Relaxed structures from a DFT study of interstitial Li at the I2 stacking fault on (0001) in GaN (P63mc)

They can include metastable forms and reference structures, such as a clean host or a free molecule. Learned potentials proposed many of the starting structures, and made any amorphous part.

A guest at one site (Ga120LiN120, charge +1), relaxed in r2SCAN:
241
Lattice="9.551 -5.5143 0 0 11.0286 0 -1.5918 -0.9191 25.9299" pbc="T T T"
N 4.775 -2.755 1.95
N 6.366 0 1.95
N 7.96 2.759 1.95
N 0.001 5.513 1.95
N 3.183 5.513 1.95
N 6.369 5.514 1.95
N 7.96 -2.757 1.954
N 0.001 0.001 1.957
N 3.183 0.001 1.957
N 1.592 2.756 1.957
N 4.776 2.757 1.954
N 1.592 8.272 1.954
Ga 6.365 -3.677 2.578
Ga 1.592 -0.919 2.585
Ga 4.776 -0.919 2.583
Ga 7.959 -0.916 2.578
Ga 0 1.839 2.585
Ga 3.185 1.839 2.585
Ga 6.371 1.838 2.578
Ga 1.592 4.595 2.583
Ga 4.777 4.598 2.578
Ga 7.96 4.596 2.583
Ga -0.002 7.35 2.578
Ga 3.186 7.35 2.578
N 6.36 -3.676 4.536
N 4.774 -0.918 4.545
N 7.956 -0.912 4.536
N 6.375 1.838 4.536
N 1.592 4.593 4.545
N 4.779 4.602 4.536
N 7.961 4.597 4.545
N -0.003 7.346 4.536
N 3.188 7.346 4.536
N 1.592 -0.923 4.551
N -0.004 1.841 4.551
N 3.188 1.841 4.551
Ga 7.943 -2.747 5.148
Ga 4.792 2.767 5.148
Ga 1.592 8.253 5.148
Ga 4.772 -2.757 5.172
Ga 0 0 5.172
Ga 3.185 0 5.172
Ga 6.366 0.004 5.172
Ga 1.592 2.758 5.172
Ga 7.964 2.757 5.172
Ga -0.002 5.511 5.172
Ga 3.186 5.511 5.172
Ga 6.37 5.518 5.172
N 4.764 -2.753 7.132
N 7.914 -2.73 7.11
N 0.014 0.008 7.149
N 3.17 0.008 7.149
N 6.359 0.009 7.132
N 1.592 2.742 7.149
N 4.822 2.784 7.11
N 7.971 2.761 7.132
N -0.002 5.503 7.132
N 3.187 5.503 7.132
N 6.377 5.523 7.132
N 1.592 8.219 7.11
Ga 1.592 -1.014 7.699
Ga -0.083 1.886 7.699
Ga 3.267 1.886 7.699
Ga 6.348 -3.674 7.773
Ga 4.775 -0.918 7.775
Ga 7.948 -0.902 7.773
Ga 6.388 1.84 7.773
Ga 1.592 4.595 7.775
Ga 4.788 4.612 7.773
Ga 7.96 4.596 7.775
Ga -0.008 7.334 7.773
Ga 3.192 7.334 7.773
Li 1.592 0.919 8.984
N 6.378 -3.683 9.725
N 1.592 -0.885 9.707
N 4.798 -0.932 9.729
N 7.971 -0.924 9.725
N 0.029 1.822 9.707
N 3.155 1.822 9.707
N 6.357 1.832 9.725
N 1.592 4.622 9.729
N 4.765 4.59 9.725
N 7.937 4.583 9.729
N 0 7.365 9.725
N 3.185 7.365 9.725
Ga 4.788 -2.768 10.377
Ga 7.969 -2.762 10.369
Ga -0.067 -0.038 10.426
Ga 3.251 -0.038 10.426
Ga 6.383 -0.004 10.377
Ga 7.948 2.746 10.377
Ga 1.592 2.835 10.426
Ga 4.767 2.752 10.369
Ga -0.004 5.53 10.377
Ga 3.188 5.53 10.377
Ga 6.352 5.51 10.377
Ga 1.592 8.282 10.369
N 4.778 -2.759 12.324
N 7.965 -2.76 12.317
N -0.005 -0.003 12.344
N 3.19 -0.003 12.344
N 6.37 -0.001 12.324
N 1.592 2.764 12.344
N 4.77 2.754 12.317
N 7.957 2.756 12.324
N 0 5.518 12.324
N 3.184 5.517 12.324
N 6.365 5.513 12.324
N 1.592 8.279 12.317
Ga 7.949 -4.592 12.985
Ga 3.187 -1.849 12.985
Ga 6.37 -1.839 12.972
Ga 1.592 0.919 12.981
Ga 4.787 0.922 12.985
Ga 7.959 0.919 12.978
Ga -0.008 3.684 12.985
Ga 3.192 3.684 12.985
Ga 6.365 3.675 12.972
Ga 1.592 6.437 12.972
Ga 4.776 6.434 12.978
Ga -0.003 9.18 12.985
N 7.958 -4.594 14.925
N 3.184 -1.84 14.925
N 6.369 -1.838 14.918
N 1.592 0.919 14.922
N 4.778 0.92 14.925
N 7.959 0.919 14.923
N -0.001 3.678 14.925
N 3.186 3.678 14.925
N 6.367 3.676 14.918
N 1.592 6.435 14.918
N 4.776 6.434 14.923
N 0 9.189 14.925
Ga 6.366 -3.675 15.574
Ga 1.592 -0.92 15.574
Ga 4.777 -0.92 15.572
Ga 7.957 -0.918 15.574
Ga 0 1.839 15.574
Ga 3.184 1.839 15.574
Ga 6.369 1.84 15.574
Ga 1.592 4.597 15.572
Ga 4.778 4.596 15.574
Ga 7.958 4.595 15.572
Ga 0.001 7.35 15.574
Ga 3.184 7.35 15.574
N 6.367 -3.675 17.518
N 1.592 -0.919 17.518
N 4.776 -0.919 17.517
N 7.959 -0.919 17.518
N 0 1.838 17.518
N 3.184 1.838 17.518
N 6.368 1.839 17.518
N 1.592 4.596 17.517
N 4.776 4.596 17.518
N 7.959 4.595 17.517
N 0 7.352 17.518
N 3.184 7.352 17.518
Ga 7.959 -4.595 18.162
Ga 3.184 -1.838 18.162
Ga 6.367 -1.838 18.163
Ga 1.592 0.919 18.162
Ga 4.776 0.919 18.162
Ga 7.959 0.919 18.163
Ga 0 3.677 18.162
Ga 3.184 3.677 18.162
Ga 6.368 3.677 18.163
Ga 1.592 6.433 18.163
Ga 4.776 6.434 18.163
Ga 0 9.191 18.162
N 7.96 -4.595 20.109
N 3.184 -1.838 20.11
N 6.368 -1.838 20.111
N 1.592 0.919 20.11
N 4.776 0.919 20.11
N 7.96 0.919 20.11
N 0 3.676 20.11
N 3.184 3.676 20.11
N 6.368 3.677 20.111
N 1.592 6.434 20.111
N 4.776 6.434 20.11
N 0 9.191 20.109
Ga 6.368 -3.676 20.751
Ga 1.592 -0.919 20.75
Ga 4.776 -0.919 20.751
Ga 7.96 -0.919 20.751
Ga 0 1.838 20.75
Ga 3.184 1.838 20.75
Ga 6.368 1.838 20.751
Ga 1.592 4.595 20.751
Ga 4.776 4.595 20.751
Ga 7.96 4.596 20.751
Ga 0 7.353 20.751
Ga 3.184 7.353 20.751
N 6.368 -3.676 22.702
N 1.592 -0.919 22.701
N 4.776 -0.919 22.702
N 7.96 -0.919 22.702
N 0 1.838 22.701
N 3.184 1.838 22.701
N 6.368 1.838 22.702
N 1.592 4.595 22.702
N 4.776 4.595 22.702
N 7.96 4.596 22.702
N 0 7.353 22.702
N 3.184 7.353 22.702
Ga 7.96 -4.595 23.339
Ga 3.183 -1.837 23.338
Ga 6.368 -1.838 23.338
Ga 1.592 0.919 23.339
Ga 4.776 0.92 23.338
Ga 7.96 0.919 23.338
Ga 0 3.676 23.338
Ga 3.184 3.676 23.338
Ga 6.368 3.677 23.338
Ga 1.592 6.434 23.338
Ga 4.776 6.434 23.338
Ga 0 9.191 23.339
N 7.96 -4.595 25.294
N 3.183 -1.837 25.292
N 6.367 -1.838 25.292
N 1.592 0.919 25.294
N 4.776 0.92 25.292
N 7.96 0.919 25.292
N 0 3.675 25.292
N 3.184 3.676 25.292
N 6.369 3.677 25.292
N 1.592 6.434 25.292
N 4.776 6.434 25.292
N 0 9.191 25.294
Ga 3.184 -3.675 25.923
Ga 6.368 -3.676 25.926
Ga -1.591 -0.919 25.927
Ga 1.592 -0.919 25.927
Ga 4.775 -0.919 25.923
Ga 0 1.838 25.927
Ga 3.184 1.838 25.926
Ga 6.368 1.839 25.923
Ga -1.591 4.595 25.923
Ga 1.592 4.595 25.923
Ga 4.777 4.595 25.923
Ga 0 7.353 25.926

A guest at one site (Ga120LiN120, charge +1), relaxed in r2SCAN:
241
Lattice="9.551 -5.5143 0 0 11.0286 0 -1.5918 -0.9191 25.9299" pbc="T T T"
Ga 4.776 -2.753 0
Ga 7.96 -2.753 0
Ga 0 0.005 0
Ga 3.184 0.005 0
Ga 6.368 0.005 0
Ga 1.592 2.762 0
Ga 4.776 2.762 0
Ga 7.96 2.762 0
Ga 0.001 5.519 0
Ga 3.184 5.519 0
Ga 6.368 5.519 0
Ga 1.592 8.276 0
N 3.184 0.005 1.95
N 1.592 2.762 1.95
N 4.776 -2.753 1.95
N 7.96 -2.753 1.95
N 0.001 0.005 1.95
N 6.368 0.005 1.95
N 4.776 2.762 1.95
N 7.96 2.762 1.95
N 0.001 5.519 1.95
N 3.184 5.519 1.95
N 6.368 5.519 1.95
N 1.592 8.276 1.95
Ga 6.368 -3.672 2.587
Ga 1.592 -0.914 2.587
Ga 4.776 -0.914 2.587
Ga 7.96 -0.915 2.587
Ga 0.001 1.843 2.587
Ga 3.184 1.842 2.587
Ga 6.368 1.843 2.587
Ga 1.592 4.6 2.587
Ga 4.776 4.6 2.587
Ga 7.96 4.6 2.588
Ga 0.001 7.357 2.587
Ga 3.184 7.357 2.587
N 6.369 -3.672 4.541
N 1.592 -0.914 4.541
N 4.776 -0.914 4.54
N 7.96 -0.915 4.54
N 0.001 1.842 4.541
N 3.183 1.842 4.541
N 6.368 1.843 4.54
N 1.592 4.599 4.54
N 4.777 4.6 4.54
N 7.96 4.6 4.541
N 0.001 7.358 4.541
N 3.184 7.357 4.54
Ga 4.776 -2.753 5.171
Ga 7.96 -2.753 5.174
Ga 0.001 0.005 5.174
Ga 3.184 0.004 5.174
Ga 6.368 0.005 5.171
Ga 1.592 2.762 5.174
Ga 4.776 2.762 5.171
Ga 7.96 2.762 5.174
Ga 0.001 5.519 5.171
Ga 3.184 5.519 5.171
Ga 6.368 5.519 5.174
Ga 1.593 8.277 5.174
N 4.777 -2.753 7.127
N 7.961 -2.752 7.132
N 0.001 0.005 7.133
N 3.184 0.004 7.132
N 6.368 0.005 7.127
N 1.591 2.762 7.132
N 4.775 2.761 7.127
N 7.959 2.763 7.132
N 0.001 5.52 7.127
N 3.184 5.519 7.127
N 6.368 5.518 7.132
N 1.593 8.277 7.132
Ga 6.368 -3.671 7.758
Ga 1.592 -0.914 7.762
Ga 4.778 -0.916 7.757
Ga 7.96 -0.912 7.757
Ga 0.001 1.842 7.762
Ga 3.185 1.843 7.758
Ga 6.365 1.842 7.757
Ga 1.592 4.603 7.757
Ga 4.774 4.598 7.757
Ga 7.961 4.6 7.762
Ga 0.001 7.357 7.758
Ga 3.187 7.356 7.757
N 6.369 -3.672 9.718
N 1.591 -0.913 9.727
N 4.781 -0.918 9.715
N 7.961 -0.908 9.715
N 0.001 1.841 9.727
N 3.183 1.842 9.718
N 6.362 1.841 9.715
N 1.591 4.606 9.715
N 4.772 4.596 9.715
N 7.962 4.601 9.727
N 0.001 7.358 9.718
N 3.19 7.355 9.715
Ga 4.778 -2.754 10.349
Ga 7.958 -2.743 10.334
Ga 3.193 0.002 10.334
Ga 6.368 0.005 10.347
Ga 1.594 2.771 10.334
Ga 4.774 2.761 10.349
Ga 7.953 2.755 10.334
Ga 0.001 5.521 10.349
Ga 3.184 5.519 10.347
Ga 6.359 5.516 10.334
Ga 1.6 8.27 10.334
Ga 0.001 0.005 10.354
N 4.776 -2.753 12.312
N 7.954 -2.731 12.299
N 0.001 0.005 12.346
N 3.206 -0.001 12.299
N 6.368 0.005 12.308
N 7.944 2.746 12.299
N 1.598 2.784 12.299
N 4.776 2.762 12.312
N 0.001 5.519 12.312
N 3.184 5.519 12.308
N 6.346 5.513 12.299
N 1.608 8.26 12.299
Ga 7.886 -4.548 12.889
Ga 3.189 -1.836 12.949
Ga 1.666 0.966 12.889
Ga 0.001 3.686 12.949
Ga 6.363 3.678 12.949
Ga 0.001 9.111 12.889
Ga 6.359 -1.823 12.951
Ga 4.789 0.927 12.951
Ga 7.956 0.911 12.951
Ga 3.193 3.691 12.951
Ga 1.597 6.425 12.951
Ga 4.763 6.441 12.951
Li 0.001 0.005 14.257
N 7.99 -4.608 14.898
N 3.208 -1.847 14.906
N 6.382 -1.839 14.906
N 1.562 0.906 14.898
N 4.765 0.915 14.906
N 7.958 0.938 14.906
N 0.001 3.708 14.906
N 3.171 3.676 14.906
N 6.344 3.667 14.906
N 4.788 6.429 14.906
N 1.595 6.453 14.906
N 0.001 9.23 14.898
Ga 6.376 -3.676 15.555
Ga 1.668 -0.958 15.621
Ga 4.793 -0.921 15.561
Ga 7.957 -0.896 15.561
Ga 3.176 1.838 15.555
Ga 6.353 1.831 15.561
Ga 0.001 1.93 15.621
Ga 1.595 4.618 15.561
Ga 4.759 4.593 15.561
Ga 7.884 4.557 15.621
Ga 3.199 7.346 15.561
Ga 0.001 7.366 15.554
N 6.374 -3.675 17.5
N 1.601 -0.919 17.534
N 4.779 -0.918 17.506
N 7.961 -0.91 17.506
N 3.178 1.839 17.5
N 6.363 1.842 17.506
N 0.001 1.852 17.534
N 1.591 4.604 17.506
N 4.773 4.597 17.506
N 7.951 4.595 17.534
N 0.001 7.364 17.5
N 3.189 7.356 17.506
Ga 7.955 -4.588 18.171
Ga 3.2 -1.843 18.174
Ga 6.372 -1.834 18.156
Ga 1.597 0.926 18.171
Ga 4.773 0.92 18.156
Ga 7.958 0.928 18.156
Ga 0.001 3.699 18.174
Ga 3.18 3.68 18.156
Ga 6.352 3.672 18.174
Ga 1.594 6.442 18.156
Ga 4.779 6.435 18.156
Ga 0.001 9.19 18.171
N 7.96 -4.591 20.108
N 3.187 -1.835 20.111
N 6.369 -1.834 20.1
N 1.592 0.924 20.108
N 4.775 0.923 20.1
N 7.96 0.925 20.1
N 0.001 3.684 20.111
N 3.183 3.68 20.1
N 6.365 3.679 20.111
N 1.592 6.44 20.1
N 4.778 6.437 20.1
N 0.001 9.195 20.108
Ga 6.366 -3.671 20.754
Ga 1.594 -0.915 20.756
Ga 4.779 -0.914 20.753
Ga 7.958 -0.912 20.753
Ga 0.001 1.845 20.756
Ga 3.186 1.844 20.754
Ga 6.367 1.84 20.753
Ga 1.594 4.602 20.753
Ga 4.773 4.6 20.753
Ga 7.958 4.599 20.755
Ga 0.001 7.355 20.754
Ga 3.185 7.354 20.753
N 6.367 -3.671 22.697
N 1.593 -0.915 22.698
N 4.777 -0.914 22.697
N 7.959 -0.914 22.697
N 0.001 1.843 22.698
N 3.185 1.843 22.697
N 6.368 1.842 22.697
N 1.593 4.601 22.697
N 4.775 4.6 22.697
N 7.959 4.6 22.698
N 0.001 7.357 22.697
N 3.184 7.356 22.697
Ga 7.959 -4.59 23.342
Ga 3.185 -1.834 23.341
Ga 6.368 -1.833 23.343
Ga 1.593 0.924 23.342
Ga 4.776 0.923 23.343
Ga 7.96 0.924 23.343
Ga 0.001 3.682 23.341
Ga 3.184 3.681 23.343
Ga 6.367 3.68 23.341
Ga 1.593 6.438 23.343
Ga 4.776 6.438 23.343
Ga 0.001 9.195 23.342
N 7.96 -4.591 25.289
N 3.185 -1.834 25.289
N 6.368 -1.834 25.289
N 1.592 0.924 25.289
N 4.776 0.924 25.289
N 7.96 0.924 25.289
N 0.001 3.681 25.289
N 3.184 3.681 25.289
N 6.368 3.681 25.289
N 1.592 6.438 25.289
N 4.776 6.438 25.289
N 0 9.195 25.289

A guest at one site (Ga120LiN120, charge +1), relaxed in r2SCAN:
241
Lattice="9.551 -5.5143 0 0 11.0286 0 -1.5918 -0.9191 25.9299" pbc="T T T"
N 4.775 -2.753 1.949
N 7.961 -2.753 1.948
N 3.184 0.004 1.95
N 6.367 0.004 1.948
N 1.593 2.76 1.949
N 4.775 2.761 1.948
N 7.961 2.762 1.949
N 0.001 5.519 1.948
N 3.184 5.519 1.948
N 6.369 5.518 1.948
N 0.001 0.004 1.95
N 1.592 8.276 1.95
Ga 6.368 -3.672 2.579
Ga 1.593 -0.915 2.585
Ga 4.776 -0.915 2.583
Ga 7.96 -0.915 2.579
Ga 0.001 1.841 2.583
Ga 3.184 1.841 2.583
Ga 6.368 1.842 2.579
Ga 1.593 4.599 2.579
Ga 4.776 4.599 2.579
Ga 7.96 4.6 2.583
Ga 0.001 7.357 2.583
Ga 3.184 7.357 2.583
N 6.368 -3.672 4.535
N 1.593 -0.915 4.544
N 4.775 -0.914 4.541
N 7.96 -0.915 4.535
N 0 1.841 4.541
N 3.185 1.841 4.541
N 6.368 1.842 4.535
N 1.593 4.599 4.535
N 4.776 4.599 4.535
N 7.961 4.6 4.541
N 0.002 7.357 4.541
N 3.183 7.357 4.541
Ga 4.778 -2.754 5.164
Ga 7.958 -2.752 5.165
Ga 0.001 0.004 5.173
Ga 3.184 0.004 5.173
Ga 6.37 0.005 5.165
Ga 1.593 2.763 5.164
Ga 4.778 2.762 5.165
Ga 7.958 2.76 5.164
Ga 0.001 5.516 5.165
Ga 3.184 5.516 5.165
Ga 6.366 5.52 5.165
Ga 1.593 8.276 5.173
N 4.78 -2.755 7.123
N 7.957 -2.751 7.123
N 0.001 0.004 7.14
N 3.184 0.004 7.14
N 6.371 0.006 7.123
N 1.593 2.765 7.123
N 4.779 2.763 7.123
N 7.956 2.759 7.123
N 0.001 5.515 7.123
N 3.184 5.515 7.123
N 6.365 5.52 7.123
N 1.593 8.276 7.14
Ga 4.787 -0.92 7.745
Ga -0.001 1.853 7.745
Ga 3.186 1.853 7.745
Ga 7.95 4.595 7.745
Ga -0.008 7.35 7.745
Ga 3.193 7.35 7.745
Ga 6.37 -3.674 7.758
Ga 1.593 -0.915 7.765
Ga 7.96 -0.915 7.757
Ga 6.366 1.841 7.758
Ga 1.593 4.602 7.759
Ga 4.776 4.599 7.757
N 6.37 -3.673 9.719
N 4.798 -0.923 9.707
N 7.96 -0.915 9.716
N 6.367 1.841 9.719
N -0.004 1.865 9.707
N 3.189 1.865 9.707
N 1.593 4.601 9.719
N 4.776 4.599 9.716
N 7.938 4.592 9.707
N -0.017 7.341 9.707
N 3.202 7.341 9.707
N 1.593 -0.915 9.754
Ga -0.072 0.046 10.29
Ga 3.257 0.046 10.29
Ga 1.593 8.191 10.29
Ga 4.782 -2.757 10.354
Ga 7.951 -2.743 10.356
Ga 6.381 0.006 10.356
Ga 1.593 2.768 10.354
Ga 4.785 2.771 10.356
Ga 7.954 2.758 10.354
Ga -0.004 5.506 10.356
Ga 3.189 5.506 10.356
Ga 6.355 5.521 10.356
Li 1.593 -0.915 11.662
N 4.801 -2.767 12.312
N 7.973 -2.759 12.312
N 0.03 -0.013 12.301
N 3.155 -0.013 12.301
N 6.357 -0.005 12.312
N 7.935 2.747 12.312
N 1.593 2.79 12.312
N 4.763 2.756 12.312
N -0.001 5.533 12.312
N 3.186 5.533 12.312
N 6.38 5.51 12.312
N 1.593 8.31 12.301
Ga 7.968 -4.596 12.959
Ga 3.26 -1.878 13.022
Ga 6.386 -1.839 12.965
Ga 4.768 0.918 12.959
Ga 7.946 0.91 12.965
Ga 1.592 1.011 13.022
Ga -0.004 3.698 12.965
Ga 3.189 3.698 12.965
Ga 6.35 3.675 12.965
Ga 1.592 6.447 12.959
Ga 4.79 6.424 12.965
Ga -0.075 9.151 13.022
N 7.966 -4.595 14.907
N 3.191 -1.838 14.937
N 6.371 -1.836 14.912
N 1.592 0.931 14.937
N 4.77 0.92 14.907
N 7.957 0.922 14.912
N 0.001 3.683 14.912
N 3.184 3.683 14.912
N 6.365 3.679 14.912
N 1.592 6.444 14.907
N 4.779 6.436 14.912
N -0.007 9.19 14.937
Ga 6.37 -3.674 15.563
Ga 1.592 -0.915 15.571
Ga 4.788 -0.912 15.577
Ga 7.96 -0.915 15.568
Ga 6.366 1.841 15.563
Ga -0.008 1.851 15.577
Ga 3.193 1.851 15.577
Ga 1.592 4.602 15.563
Ga 4.776 4.599 15.568
Ga 7.948 4.603 15.577
Ga -0.002 7.344 15.577
Ga 3.187 7.344 15.577
N 6.369 -3.673 17.508
N 1.592 -0.915 17.511
N 4.778 -0.914 17.515
N 7.96 -0.915 17.511
N -0.001 1.844 17.515
N 3.186 1.844 17.515
N 6.367 1.842 17.508
N 1.592 4.601 17.508
N 4.776 4.599 17.511
N 7.958 4.6 17.515
N 0 7.354 17.515
N 3.185 7.354 17.515
Ga 7.958 -4.59 18.163
Ga 3.185 -1.834 18.16
Ga 6.37 -1.836 18.16
Ga 1.592 0.924 18.16
Ga 4.778 0.924 18.163
Ga 7.957 0.922 18.16
Ga 0.001 3.683 18.16
Ga 3.184 3.683 18.161
Ga 6.366 3.679 18.16
Ga 1.592 6.436 18.163
Ga 4.779 6.437 18.16
Ga 0 9.194 18.16
N 7.96 -4.591 20.106
N 3.184 -1.834 20.104
N 6.368 -1.835 20.105
N 1.592 0.923 20.104
N 4.776 0.923 20.106
N 7.959 0.923 20.105
N 0.001 3.681 20.105
N 3.184 3.681 20.105
N 6.368 3.68 20.105
N 1.592 6.437 20.106
N 4.777 6.437 20.105
N 0.001 9.195 20.104
Ga 1.592 -0.915 20.749
Ga 4.776 -0.915 20.749
Ga 7.96 -0.915 20.75
Ga 0.001 1.843 20.749
Ga 3.184 1.843 20.749
Ga 4.776 4.599 20.75
Ga 7.96 4.599 20.749
Ga 0 7.357 20.749
Ga 3.185 7.356 20.749
Ga 6.368 -3.672 20.751
Ga 6.368 1.842 20.751
Ga 1.592 4.599 20.751
N 6.368 -3.672 22.698
N 1.592 -0.915 22.696
N 4.776 -0.915 22.697
N 7.96 -0.915 22.697
N 0.001 1.842 22.697
N 3.184 1.842 22.697
N 6.368 1.842 22.698
N 1.592 4.599 22.698
N 4.776 4.599 22.697
N 7.96 4.599 22.697
N 0 7.357 22.697
N 3.184 7.357 22.697
Ga 7.96 -4.591 23.338
Ga 3.184 -1.834 23.337
Ga 6.368 -1.834 23.338
Ga 1.592 0.923 23.337
Ga 4.776 0.923 23.338
Ga 7.96 0.923 23.338
Ga 0.001 3.68 23.338
Ga 3.184 3.68 23.338
Ga 6.368 3.68 23.338
Ga 1.592 6.438 23.338
Ga 4.776 6.438 23.338
Ga 0.001 9.195 23.338
N 7.96 -4.592 25.288
N 3.184 -1.834 25.288
N 6.368 -1.834 25.288
N 1.592 0.923 25.288
N 4.776 0.923 25.288
N 7.96 0.924 25.288
N 0.001 3.68 25.288
N 3.184 3.68 25.288
N 6.369 3.68 25.288
N 1.592 6.438 25.288
N 4.776 6.438 25.288
N 0.001 9.195 25.288
Ga 3.184 -3.672 25.925
Ga 6.368 -3.672 25.924
Ga -1.591 -0.915 25.926
Ga 1.592 -0.915 25.926
Ga 4.776 -0.915 25.924
Ga 0.001 1.842 25.925
Ga 3.184 1.842 25.924
Ga 6.368 1.842 25.925
Ga -1.591 4.6 25.924
Ga 1.592 4.6 25.924
Ga 4.777 4.599 25.924
Ga 0.001 7.357 25.926
